Relaxed surfaces of Al16Sb19 (R3)

Miller indices refer to the conventional cell with roughly a = 15.1 Å, c = 31.8 Å. A slab's termination, or an adsorbate's site, needn't be the most stable one. Unless it was free, the lattice is the bulk crystal's, which may come from another functional.

A (10-11) slab (32 Al and 38 Sb atoms), relaxed in r2SCAN+rVV10 with the first 26 atoms held:
70
Lattice="13.7058 0 0 -5.3995 12.5974 0 0 0 26.043" pbc="T T F"
Al 5.56 5.371 10.851
Sb 8.951 1.612 11.223
Sb -0.621 7.956 11.208
Al 9.684 4.177 11.534
Al 0.088 10.504 11.537
Sb 13.108 0.383 11.934
Sb 3.504 6.727 11.865
Al 0 2.984 12.212
Al 4.193 9.277 12.258
Sb 7.611 5.525 12.528
Sb -1.97 11.838 12.547
Al 8.335 8.074 12.845
Al 4.193 1.766 12.88
Sb 2.139 10.63 13.229
Sb 11.679 4.325 13.273
Al -1.314 6.879 13.542
Al 8.27 0.56 13.607
Sb 2.101 3.109 13.858
Sb 6.276 9.406 13.905
Al 2.766 5.661 14.2
Al 6.904 11.972 14.284
Sb 6.226 1.954 14.578
Sb -3.351 8.234 14.567
Al 7.083 4.474 14.938
Al -2.628 10.77 14.889
Sb 0.749 7.031 15.223
Sb -1.311 8.585 7.093
Sb 8.47 2.192 7.166
Sb 1.405 7.613 7.534
Al 8.121 4.559 8.085
Al -1.376 11.002 8.151
Sb -3.537 12.564 8.244
Sb 12.099 3.256 8.312
Sb 5.977 6.112 8.28
Al 2.545 9.623 8.741
Sb 10.385 5.31 9.242
Sb 0.912 11.637 9.232
Al 7.101 1.593 9.315
Al 2.651 2.222 9.341
Al 6.699 8.375 9.342
Al -2.498 7.852 9.383
Sb 11.218 0.79 9.691
Sb 4.873 10.199 9.823
Sb 0.737 4.011 9.862
Al 1.42 6.661 10.09
Sb 9.036 9.075 10.422
Sb 4.958 2.777 10.499
Al -3.985 11.676 10.754
Sb 10.36 0.795 15.225
Al 11.171 3.279 15.69
Al 1.581 9.595 15.651
Sb 4.897 5.972 15.803
Sb -4.678 12.22 15.867
Al 1.417 2.219 16.267
Al 5.584 8.585 16.381
Sb -0.47 11.057 16.555
Sb 8.953 4.3 16.779
Al 5.677 1.091 17.026
Al 9.569 7.069 17.148
Al -0.48 5.813 17.225
Al 3.635 12.383 17.24
Sb -0.657 3.235 17.579
Sb 3.43 9.754 17.571
Al 9.1 10.19 17.553
Al -2.137 9.507 17.893
Sb 3.442 2.188 18.039
Sb 5.103 4.375 18.087
Sb 7.455 8.322 18.257
Sb 7.924 1.953 18.424
Sb -2.041 7.097 18.874

A (10-11) slab (32 Al and 38 Sb atoms), relaxed in r2SCAN+rVV10 with the first 26 atoms held:
70
Lattice="13.7058 0 0 -5.3995 12.5974 0 0 0 26.043" pbc="T T F"
Al 5.56 5.371 10.851
Sb 8.951 1.612 11.223
Sb -0.621 7.956 11.208
Al 9.684 4.177 11.534
Al 0.088 10.504 11.537
Sb 13.108 0.383 11.934
Sb 3.504 6.727 11.865
Al 0 2.984 12.212
Al 4.193 9.277 12.258
Sb 7.611 5.525 12.528
Sb -1.97 11.838 12.547
Al 8.335 8.074 12.845
Al 4.193 1.766 12.88
Sb 2.139 10.63 13.229
Sb 11.679 4.325 13.273
Al -1.314 6.879 13.542
Al 8.27 0.56 13.607
Sb 2.101 3.109 13.858
Sb 6.276 9.406 13.905
Al 2.766 5.661 14.2
Al 6.904 11.972 14.284
Sb 6.226 1.954 14.578
Sb -3.351 8.234 14.567
Al 7.083 4.474 14.938
Al -2.628 10.77 14.889
Sb 0.749 7.031 15.223
Sb 8.389 2.21 7.138
Sb -1.311 8.583 7.091
Sb 1.407 7.616 7.532
Al 8.111 4.575 8.085
Al -1.379 11.001 8.147
Sb -3.542 12.563 8.238
Sb 12.139 3.259 8.317
Sb 5.973 6.129 8.282
Al 2.546 9.63 8.737
Sb 10.392 5.295 9.236
Sb 0.908 11.637 9.229
Al 7.089 1.593 9.322
Al 2.656 2.217 9.334
Al 6.703 8.389 9.342
Al -2.497 7.845 9.379
Sb 11.23 0.781 9.704
Sb 4.871 10.206 9.824
Sb 0.752 4.014 9.869
Al 1.424 6.67 10.09
Sb 9.041 9.075 10.421
Sb 4.953 2.78 10.502
Al -3.981 11.677 10.752
Sb 10.36 0.796 15.222
Al 11.173 3.278 15.692
Al 1.575 9.598 15.653
Sb 4.898 5.954 15.803
Sb -4.677 12.224 15.86
Al 1.437 2.217 16.275
Al 5.575 8.568 16.377
Sb -0.473 11.065 16.553
Sb 8.955 4.297 16.777
Al 5.662 1.107 17.031
Al -0.481 5.811 17.226
Al 9.567 7.062 17.152
Al 3.628 12.388 17.239
Al 9.097 10.181 17.534
Sb -0.649 3.233 17.573
Sb 3.43 9.756 17.566
Al -2.139 9.502 17.879
Sb 3.43 2.177 18.074
Sb 5.068 4.393 18.124
Sb 7.451 8.319 18.251
Sb 7.917 1.957 18.424
Sb -2.04 7.098 18.874

A (10-11) slab (32 Al and 38 Sb atoms), relaxed in r2SCAN+rVV10 with the first 26 atoms held:
70
Lattice="13.7058 0 0 -5.3995 12.5974 0 0 0 26.9819" pbc="T T F"
Sb 8.964 9.154 11.441
Sb 4.849 2.835 11.463
Al -3.931 11.713 11.672
Al 5.56 5.371 11.79
Sb -0.621 7.956 12.147
Sb 8.951 1.612 12.161
Al 9.684 4.177 12.473
Al 0.088 10.504 12.476
Sb 3.504 6.727 12.804
Sb 13.108 0.383 12.873
Al 0 2.984 13.151
Al 4.193 9.277 13.197
Sb 7.611 5.525 13.467
Sb -1.97 11.838 13.486
Al 4.193 1.766 13.819
Al 8.335 8.074 13.784
Sb 11.679 4.325 14.212
Sb 2.139 10.63 14.168
Al 8.27 0.56 14.546
Al -1.314 6.879 14.481
Sb 2.101 3.109 14.797
Sb 6.276 9.406 14.844
Al 2.766 5.661 15.139
Al 6.904 11.972 15.223
Sb 6.226 1.954 15.517
Sb -3.351 8.234 15.506
Sb -2.292 8.866 7.911
Sb 8.468 2.22 8.157
Sb 2.225 7.33 8.558
Al 8.062 4.594 9.031
Al 0.034 8.625 8.962
Al -1.666 11.144 9.063
Sb 1.705 0.181 9.191
Sb 12.011 3.299 9.185
Sb 5.937 6.158 9.216
Al 2.753 9.6 9.722
Sb 0.806 11.482 10.046
Sb 10.328 5.34 10.175
Al 7.044 1.62 10.271
Al 2.547 2.388 10.299
Al 6.671 8.41 10.306
Al -2.662 7.891 10.404
Sb 11.234 0.854 10.607
Sb 0.606 4.093 10.789
Sb 4.962 10.338 10.846
Al 1.488 6.628 11.076
Al 6.847 4.545 15.81
Al -2.603 10.788 15.882
Sb 10.363 0.85 16.144
Sb 0.742 7.104 16.207
Al 11.08 3.369 16.637
Al 1.46 9.769 16.629
Sb 4.869 6.077 16.772
Sb -4.802 11.826 16.978
Al 1.404 2.002 17.249
Al 5.573 8.77 17.337
Sb 8.85 4.527 17.585
Sb -0.569 11.303 17.584
Al 9.519 7.308 17.95
Al -0.574 5.707 18.108
Al -1.17 8.889 18.122
Al 5.724 2.253 18.181
Al 3.602 12.595 18.215
Sb -0.691 3.148 18.461
Sb 3.373 9.925 18.493
Sb 7.907 9.461 18.673
Sb 3.286 2.011 19.126
Sb 4.637 4.576 19.173
Sb 8.104 2.256 19.424
Sb -2.114 7.131 19.72

A (01-12) slab (64 Al and 76 Sb atoms), relaxed in r2SCAN+rVV10 with the first 82 atoms held:
140
Lattice="13.7058 0 0 0 15.0894 0 0 0 34.5598" pbc="T T F"
Al 8.307 5.025 11.714
Sb 4.951 8.822 11.723
Sb 4.895 1.225 11.785
Al 8.329 12.591 11.794
Sb 0.826 2.513 12.305
Al 4.285 6.283 12.263
Sb 0.828 10.054 12.256
Al 4.086 13.834 12.419
Sb 10.408 3.782 12.8
Al 0.16 7.545 12.81
Sb 10.44 11.337 12.839
Al 0.278 15.02 12.841
Al 9.655 1.294 13.404
Sb 6.28 4.979 13.423
Al 9.738 8.841 13.427
Sb 6.258 12.625 13.441
Sb 2.212 6.293 13.937
Al 5.65 10.109 13.984
Al 5.457 2.5 14.084
Sb 2.22 13.993 14.292
Sb 11.781 0.009 14.41
Al 1.585 11.445 14.42
Al 1.684 3.734 14.539
Sb 11.81 7.545 14.503
Al 11.072 5.036 15.048
Sb 7.607 1.239 15.08
Sb 7.685 8.807 15.093
Al 11.096 12.598 15.101
Al 6.992 6.293 15.629
Sb 3.564 10.09 15.63
Sb 3.431 2.196 15.762
Al 6.839 13.845 15.762
Sb 13.209 3.854 16.139
Sb 13.189 11.254 16.115
Al 2.936 7.567 16.169
Sb 9.014 12.594 16.744
Sb 12.841 1.1 16.833
Sb 9.056 5.038 16.758
Al 12.499 8.757 16.781
Sb 4.638 13.99 17.228
Al 8.354 2.525 17.268
Sb 4.955 6.283 17.328
Al 8.394 10.069 17.332
Al 4.299 3.722 17.724
Al 4.375 11.437 17.817
Sb 0.877 7.515 17.871
Sb 0.343 12.893 18.3
Sb 10.451 1.272 18.402
Sb 10.445 8.789 18.445
Al 0.164 5.011 18.471
Sb 6.331 2.487 18.99
Al 9.772 6.272 19.005
Sb 6.336 10.06 19.005
Al 9.8 13.816 18.961
Al 5.696 15 19.413
Sb 2.319 3.845 19.564
Al 5.678 7.545 19.552
Sb 2.309 11.235 19.552
Sb 1.554 1.097 19.77
Sb 11.858 12.54 20.11
Sb 11.839 5.061 20.174
Al 1.505 8.749 20.152
Al 11.189 2.535 20.648
Sb 7.725 6.291 20.691
Al 11.177 10 20.696
Sb 7.756 13.832 20.671
Al 7.075 3.762 21.197
Sb 3.624 7.545 21.243
Al 7.1 11.305 21.227
Sb 3.726 15.071 21.267
Sb 13.258 1.277 21.811
Al 2.907 12.569 21.802
Al 2.929 5.046 21.882
Sb 13.201 8.77 21.874
Sb 9.134 2.509 22.344
Sb 9.133 10.058 22.394
Al 12.591 13.828 22.351
Al 12.393 6.29 22.508
Al 8.467 0 22.898
Sb 5.04 3.792 22.927
Al 8.584 7.475 22.929
Sb 5.008 11.326 22.888
Sb 9.671 6.371 7.247
Sb 5.493 0.475 7.663
Sb 2.729 1.28 8.128
Sb 6.821 5.904 8.078
Sb 2.292 8.794 8.16
Al 10.138 4.059 8.424
Sb 12.192 2.441 8.599
Sb 11.504 10.297 8.732
Al 10.041 12.928 8.676
Al 5.778 13.317 8.948
Al 10.819 7.686 9.299
Sb 7.791 11.655 9.292
Al 0.031 9.105 9.397
Al 1.818 14.277 9.381
Al 11.114 0.12 9.463
Sb 7.781 3.649 9.525
Al 1.882 6.535 9.47
Sb 6.907 8.391 9.617
Sb 3.872 4.956 9.933
Al 6.76 1.184 9.958
Sb 3.563 12.48 10.116
Sb 13.076 6.372 10.454
Al 2.891 9.935 10.499
Al 2.909 2.513 10.573
Sb 13.178 13.864 10.558
Al 12.44 3.604 11.035
Sb 8.977 0.061 11.134
Al 12.427 11.324 11.082
Sb 9.048 7.521 11.252
Al 4.312 8.865 23.449
Sb 0.892 12.557 23.407
Al 4.314 1.203 23.566
Sb 0.877 5.079 23.609
Sb 10.462 13.797 23.952
Al 0.048 10.161 24.111
Al 0.197 2.468 24.218
Sb 10.503 6.352 24.358
Sb 6.359 7.498 24.521
Sb 6.362 14.839 24.612
Al 9.861 3.712 24.678
Al 10.022 11.262 24.661
Sb 2.194 0.971 25.244
Sb 2.322 9.174 25.194
Al 5.812 4.97 25.301
Al 5.513 12.256 25.296
Al 2.205 6.452 25.527
Al 1.552 13.371 25.836
Al 11.829 15.007 25.843
Sb 11.941 2.546 25.983
Al 6.286 1.971 26.058
Sb 12.094 10.518 26.174
Sb 7.832 11.289 26.306
Al 3.827 2.728 26.357
Sb 8.176 8.571 26.358
Sb 7.94 3.891 26.534
Sb 3.35 11.507 26.801
Sb 3.817 5.234 27.156
Sb 12.982 13.096 27.262

A (02-21) slab (64 Al and 76 Sb atoms), relaxed in r2SCAN+rVV10 with the first 52 atoms held:
140
Lattice="15.0894 0 0 -7.5447 21.6052 0 0 0 26.5869" pbc="T T F"
Al 7.545 11.238 10.902
Al 3.734 0.31 11.004
Sb 6.448 21.326 11.036
Sb 3.854 2.986 11.401
Sb 11.254 2.992 11.37
Sb 7.545 13.845 11.439
Sb -0.018 13.766 11.508
Al 8.757 3.913 11.637
Al -2.52 14.74 11.598
Al 5.046 14.758 11.68
Sb 1.1 3.635 11.843
Sb 1.272 6.481 12.115
Sb 8.789 6.506 12.15
Sb -2.566 17.33 12.163
Sb 5.081 17.358 12.17
Al -1.274 7.318 12.305
Al 6.272 7.363 12.331
Al 2.564 18.149 12.366
Al -5.045 18.366 12.364
Sb 2.545 20.762 12.847
Sb -1.257 9.924 12.862
Sb 6.291 9.961 12.866
Sb -5.348 20.942 12.902
Al 3.762 10.771 13.01
Al 11.305 10.764 13.047
Al 0.022 21.57 13.03
Sb -3.763 13.389 13.54
Sb 7.515 2.579 13.574
Sb 3.792 13.379 13.589
Sb 12.893 3.252 13.704
Al 8.839 14.337 13.723
Al 5.011 3.49 13.771
Al 1.296 14.274 13.782
Sb 8.783 16.93 14.249
Sb 12.54 6.035 14.282
Sb 5.061 6.082 14.33
Sb 1.262 16.867 14.297
Al 2.535 6.877 14.445
Al -1.252 17.73 14.447
Al 10 6.911 14.482
Al 6.3 17.928 14.493
Sb 6.445 20.559 14.762
Sb 2.509 9.487 14.986
Sb 10.058 9.511 15.029
Sb -1.261 20.324 14.998
Al -3.823 21.09 15.042
Al 7.475 10.246 15.246
Al 0 10.335 15.164
Al 3.893 21.066 15.16
Sb 1.097 2.868 15.569
Sb 7.554 12.926 15.606
Sb 0 12.944 15.701
Sb 3.775 3.585 7.039
Sb 7.505 14.277 7.113
Sb 11.311 3.493 7.154
Sb 1.449 7.524 7.618
Sb 9.024 7.47 7.628
Sb -2.029 15.491 7.624
Sb 5.287 18.247 7.728
Sb -2.371 18.315 7.69
Al 1.793 4.924 7.931
Al 9.309 4.864 7.977
Al 5.529 15.626 8.094
Sb 10.345 0.118 8.309
Sb -1.028 10.978 8.296
Sb 2.855 0.193 8.419
Sb 6.606 11.01 8.371
Al -0.842 8.348 8.609
Al 6.76 8.342 8.645
Al 2.979 19.066 8.647
Al -4.654 19.16 8.695
Sb 0.589 15.076 9.032
Sb -0.037 3.45 9.198
Al 0.45 0.807 9.273
Al 8.048 0.895 9.284
Sb 7.474 3.473 9.311
Al 4.884 4.272 9.277
Al 12.48 4.271 9.344
Al -3.344 11.685 9.274
Al 8.616 15.101 9.339
Al 4.315 11.8 9.368
Sb -3.881 14.274 9.379
Sb 3.68 14.328 9.446
Sb 5.035 6.863 10.009
Sb 12.562 6.871 9.999
Al 2.52 7.751 10.046
Sb 1.17 17.696 10.049
Al 10.026 7.729 10.085
Sb 8.755 17.695 10.075
Al -1.349 18.579 10.124
Al 6.292 18.785 10.175
Sb 2.515 10.345 10.695
Sb 10.054 10.316 10.743
Sb -1.245 21.163 10.746
Al 11.41 0.369 10.774
Al -0.045 11.184 10.798
Sb 3.826 2.086 15.754
Sb 11.255 2.086 15.771
Al 8.702 2.879 15.942
Al -2.616 13.699 15.949
Al 5.014 13.689 15.947
Sb 8.731 5.496 16.331
Sb 5.075 16.434 16.415
Sb -2.524 16.464 16.447
Sb 1.237 5.813 16.527
Al -5.182 17.299 16.62
Al 6.275 6.428 16.708
Al -1.392 6.549 16.66
Al 2.485 17.327 16.657
Al 5.143 19.334 17.034
Sb -1.458 9.171 17.136
Sb -5.138 19.951 17.092
Sb 2.563 19.945 17.25
Al 0.027 20.842 17.32
Al 7.46 21.05 17.309
Sb 6.592 8.994 17.368
Al 3.944 9.973 17.44
Al 11.005 10.099 17.438
Al 1.781 13.666 17.533
Al -2.711 19.255 17.546
Al 5.469 2.931 17.64
Al 12.876 3.139 17.608
Al 1.069 8.486 17.636
Sb 0.158 1.994 18.113
Sb 7.75 1.749 18.154
Al 10.208 6.588 18.192
Sb -3.664 12.628 18.154
Sb 4.061 12.558 18.161
Sb 8.644 13.212 18.228
Al -0.623 17.134 18.22
Al 6.859 17.187 18.266
Al 3.075 6.449 18.378
Sb 12.553 5.464 18.841
Sb 1.609 15.954 18.815
Sb 9.085 15.968 18.821
Sb 5.31 5.205 18.912
Sb 9.115 8.879 19.045
Sb 6.414 19.551 19.295
Sb -0.972 19.448 19.423
Sb 2.784 8.787 19.577

A (02-21) slab (64 Al and 76 Sb atoms), relaxed in r2SCAN+rVV10 with the first 52 atoms held:
140
Lattice="15.0894 0 0 -7.5447 21.6052 0 0 0 26.5869" pbc="T T F"
Al 7.545 11.238 10.902
Al 3.734 0.31 11.004
Sb 6.448 21.326 11.036
Sb 3.854 2.986 11.401
Sb 11.254 2.992 11.37
Sb 7.545 13.845 11.439
Sb -0.018 13.766 11.508
Al 8.757 3.913 11.637
Al -2.52 14.74 11.598
Al 5.046 14.758 11.68
Sb 1.1 3.635 11.843
Sb 1.272 6.481 12.115
Sb 8.789 6.506 12.15
Sb -2.566 17.33 12.163
Sb 5.081 17.358 12.17
Al -1.274 7.318 12.305
Al 6.272 7.363 12.331
Al 2.564 18.149 12.366
Al -5.045 18.366 12.364
Sb 2.545 20.762 12.847
Sb -1.257 9.924 12.862
Sb 6.291 9.961 12.866
Sb -5.348 20.942 12.902
Al 3.762 10.771 13.01
Al 11.305 10.764 13.047
Al 0.022 21.57 13.03
Sb -3.763 13.389 13.54
Sb 7.515 2.579 13.574
Sb 3.792 13.379 13.589
Sb 12.893 3.252 13.704
Al 8.839 14.337 13.723
Al 5.011 3.49 13.771
Al 1.296 14.274 13.782
Sb 8.783 16.93 14.249
Sb 12.54 6.035 14.282
Sb 5.061 6.082 14.33
Sb 1.262 16.867 14.297
Al 2.535 6.877 14.445
Al -1.252 17.73 14.447
Al 10 6.911 14.482
Al 6.3 17.928 14.493
Sb 6.445 20.559 14.762
Sb 2.509 9.487 14.986
Sb 10.058 9.511 15.029
Sb -1.261 20.324 14.998
Al -3.823 21.09 15.042
Al 7.475 10.246 15.246
Al 0 10.335 15.164
Al 3.893 21.066 15.16
Sb 1.097 2.868 15.569
Sb 7.554 12.926 15.606
Sb 0 12.944 15.701
Sb 11.333 3.502 7.141
Sb 3.764 3.568 7.052
Sb 7.561 14.375 7.062
Sb 1.449 7.526 7.621
Sb 9.02 7.471 7.629
Sb -2.012 15.492 7.635
Sb -2.365 18.315 7.691
Sb 5.284 18.28 7.728
Al 1.785 4.926 7.937
Al 9.326 4.868 7.968
Al 5.564 15.661 8.063
Sb 10.331 0.113 8.313
Sb -1.028 10.976 8.295
Sb 2.856 0.196 8.418
Sb 6.607 10.973 8.377
Al -0.843 8.348 8.612
Al 6.747 8.328 8.645
Al 2.97 19.072 8.65
Al -4.652 19.157 8.688
Sb 0.617 15.065 9.036
Sb -0.041 3.446 9.199
Al 0.448 0.802 9.269
Al 8.042 0.895 9.29
Sb 7.485 3.476 9.304
Al 4.896 4.271 9.283
Al 12.479 4.272 9.344
Al -3.344 11.687 9.274
Al 8.619 15.111 9.334
Al 4.328 11.793 9.361
Sb -3.876 14.275 9.378
Sb 3.721 14.333 9.418
Sb 5.03 6.854 10.014
Sb 12.559 6.871 10.001
Al 2.521 7.756 10.05
Al 10.023 7.731 10.085
Sb 1.171 17.693 10.052
Sb 8.758 17.703 10.081
Al -1.349 18.575 10.126
Al 6.292 18.786 10.176
Sb 10.055 10.318 10.744
Sb 2.517 10.352 10.693
Sb -1.248 21.161 10.749
Al 11.408 0.367 10.773
Al -0.046 11.183 10.798
Sb 3.832 2.088 15.754
Sb 11.255 2.088 15.767
Al 8.702 2.884 15.942
Al -2.615 13.697 15.949
Al 5.014 13.687 15.948
Sb 8.735 5.5 16.336
Sb 5.077 16.432 16.415
Sb -2.52 16.46 16.447
Sb 1.243 5.8 16.523
Al -5.176 17.295 16.616
Al 6.278 6.438 16.707
Al -1.388 6.537 16.658
Al 2.487 17.328 16.657
Al 5.139 19.325 17.03
Sb -1.451 9.162 17.129
Sb -5.127 19.945 17.091
Sb 2.564 19.947 17.251
Al 0.027 20.839 17.32
Al 7.469 21.026 17.311
Sb 6.591 9.002 17.374
Al 3.95 9.969 17.428
Al 11.009 10.09 17.44
Al 1.78 13.665 17.533
Al 5.476 2.932 17.641
Al 12.884 3.129 17.602
Al 1.072 8.491 17.635
Al -2.7 19.248 17.553
Sb 0.164 1.975 18.107
Sb 7.755 1.746 18.154
Al 10.228 6.585 18.191
Sb -3.655 12.622 18.152
Sb 4.056 12.553 18.161
Sb 8.649 13.208 18.227
Al -0.618 17.133 18.221
Al 6.861 17.184 18.268
Al 3.086 6.452 18.37
Sb 12.568 5.451 18.84
Sb 1.615 15.953 18.814
Sb 9.091 15.968 18.817
Sb 5.316 5.207 18.91
Sb 9.141 8.869 19.05
Sb 6.401 19.544 19.298
Sb -0.961 19.446 19.43
Sb 2.784 8.786 19.569

A (0001) slab (32 Al and 38 Sb atoms), relaxed in r2SCAN+rVV10 with the first 24 atoms held:
70
Lattice="15.0894 0 0 -7.5447 13.0678 0 0 0 22.2628" pbc="T T F"
Sb 1.272 2.209 10.707
Sb 8.789 2.18 10.739
Sb 5.038 4.366 10.739
Sb 8.807 6.522 10.739
Sb -6.267 10.862 10.707
Sb 4.996 13.065 10.707
Sb -2.496 4.403 10.763
Sb 1.239 6.582 10.791
Sb -2.464 8.704 10.791
Sb 4.979 8.705 10.763
Sb 1.225 10.849 10.791
Sb -2.483 13.027 10.763
Al 2.535 0.007 11.566
Al 6.272 2.176 11.615
Al 13.816 2.192 11.566
Al 10.069 4.344 11.615
Al 2.525 4.418 11.606
Al 6.293 6.548 11.615
Al -4.981 8.672 11.606
Al 6.283 10.869 11.566
Al 2.456 13.045 11.606
Al -1.245 6.544 11.818
Al 2.5 8.718 11.818
Al -1.255 10.874 11.818
Sb 3.841 2.152 6.935
Sb 11.305 2.25 6.935
Sb -0.025 4.498 6.938
Sb 7.488 8.666 6.935
Sb -3.637 10.84 6.938
Sb 3.662 10.797 6.938
Sb -3.697 6.557 6.966
Sb 3.714 6.588 6.966
Sb 0 8.712 6.983
Sb -0.018 12.991 6.966
Sb 1.163 2.085 7.855
Sb 7.545 4.356 7.887
Sb -6.321 11.018 7.855
Sb 5.158 13.033 7.855
Al 8.847 1.984 8.007
Al -2.501 4.399 8.034
Al 4.839 4.415 8.007
Al 8.948 6.67 8.007
Al 4.985 8.702 8.034
Al -2.484 13.034 8.034
Al 1.276 6.601 8.073
Al -2.466 8.663 8.073
Al 1.19 10.872 8.073
Sb -1.131 1.964 14.303
Sb 6.41 11.106 14.303
Sb -5.278 13.066 14.303
Sb 6.401 2.378 14.354
Sb 2.494 4.379 14.374
Sb 9.829 4.354 14.354
Sb 6.404 6.335 14.354
Sb -4.999 8.719 14.374
Sb 2.505 13.038 14.374
Al 3.814 2.089 14.489
Al 11.374 2.258 14.489
Al -0.182 4.396 14.477
Al -3.647 6.407 14.495
Al 3.819 6.706 14.495
Al 7.447 8.721 14.489
Al 3.829 10.712 14.477
Al -3.647 11.028 14.477
Al -0.172 13.022 14.495
Sb -1.088 6.825 14.553
Sb 2.178 8.713 14.553
Sb -1.09 10.598 14.553
Al 0 0 16.109
Al 7.545 4.356 16.09

A (0001) slab (32 Al and 38 Sb atoms), relaxed in r2SCAN+rVV10 with the first 24 atoms held:
70
Lattice="15.0894 0 0 -7.5447 13.0678 0 0 0 22.2628" pbc="T T F"
Sb 1.272 2.209 10.707
Sb 8.789 2.18 10.739
Sb 5.038 4.366 10.739
Sb 8.807 6.522 10.739
Sb -6.267 10.862 10.707
Sb 4.996 13.065 10.707
Sb -2.496 4.403 10.763
Sb 1.239 6.582 10.791
Sb -2.464 8.704 10.791
Sb 4.979 8.705 10.763
Sb 1.225 10.849 10.791
Sb -2.483 13.027 10.763
Al 2.535 0.007 11.566
Al 6.272 2.176 11.615
Al 13.816 2.192 11.566
Al 10.069 4.344 11.615
Al 2.525 4.418 11.606
Al 6.293 6.548 11.615
Al -4.981 8.672 11.606
Al 6.283 10.869 11.566
Al 2.456 13.045 11.606
Al -1.245 6.544 11.818
Al 2.5 8.718 11.818
Al -1.255 10.874 11.818
Sb 3.852 2.158 6.942
Sb 11.295 2.257 6.942
Sb -0.027 4.429 6.938
Sb -3.734 6.499 6.928
Sb 3.783 6.584 6.928
Sb 7.487 8.653 6.942
Sb 3.723 10.83 6.938
Sb -3.696 10.877 6.938
Sb -0.049 13.052 6.928
Sb 7.545 4.356 7.817
Sb 12.749 0 7.852
Sb 1.171 2.027 7.852
Sb 0 8.712 7.862
Sb -6.375 11.041 7.852
Al 8.841 2.001 8.004
Al -2.506 4.38 8.039
Al 4.858 4.411 8.004
Al 8.936 6.656 8.004
Al 5.005 8.707 8.039
Al -2.498 13.048 8.039
Al 1.391 6.415 8.055
Al -2.685 8.656 8.055
Al 1.294 11.065 8.055
Sb 2.268 0 14.303
Sb -1.134 1.964 14.303
Sb 6.411 11.104 14.303
Sb 6.403 2.378 14.357
Sb 2.492 4.377 14.379
Sb 9.829 4.356 14.357
Sb 6.403 6.334 14.357
Sb -5 8.722 14.379
Sb 2.509 13.037 14.379
Al 3.817 2.088 14.488
Al 11.373 2.261 14.488
Al -0.181 4.392 14.473
Al -3.65 6.411 14.485
Al 3.818 6.702 14.485
Sb -1.086 6.826 14.539
Sb 2.176 8.715 14.539
Al 7.445 8.718 14.488
Sb -1.09 10.595 14.539
Al 3.832 10.715 14.473
Al -3.65 11.029 14.473
Al -0.168 13.023 14.485
Al 0 0 16.106
Al 7.545 4.356 16.115
